Relaxed crystal structures

LuCo2Ge2 (I4/mmm), relaxed in r2SCAN:
{"group": "I4/mmm", "cell": {"a": 3.877, "c": 9.99}, "sites": [["Lu", "2a", 0, 0, 0], ["Co", "4d", 0, 0.5, 0.25], ["Ge", "4e", 0, 0, 0.3741]]}

LaIr2Sn2 (I4/mmm), relaxed in LDA:
{"group": "I4/mmm", "cell": {"a": 4.333, "c": 11.238}, "sites": [["La", "2a", 0, 0, 0], ["Ir", "4d", 0, 0.5, 0.25], ["Sn", "4e", 0, 0, 0.3752]]}

ScCo2Si2 (I4/mmm), relaxed in LDA:
{"group": "I4/mmm", "cell": {"a": 3.693, "c": 9.45}, "sites": [["Sc", "2a", 0, 0, 0], ["Co", "4d", 0, 0.5, 0.25], ["Si", "4e", 0, 0, 0.3758]]}

YIr2Ge2 (I4/mmm), relaxed in r2SCAN:
{"group": "I4/mmm", "cell": {"a": 4.135, "c": 10.256}, "sites": [["Y", "2a", 0, 0, 0], ["Ir", "4d", 0, 0.5, 0.25], ["Ge", "4e", 0, 0, 0.3787]]}
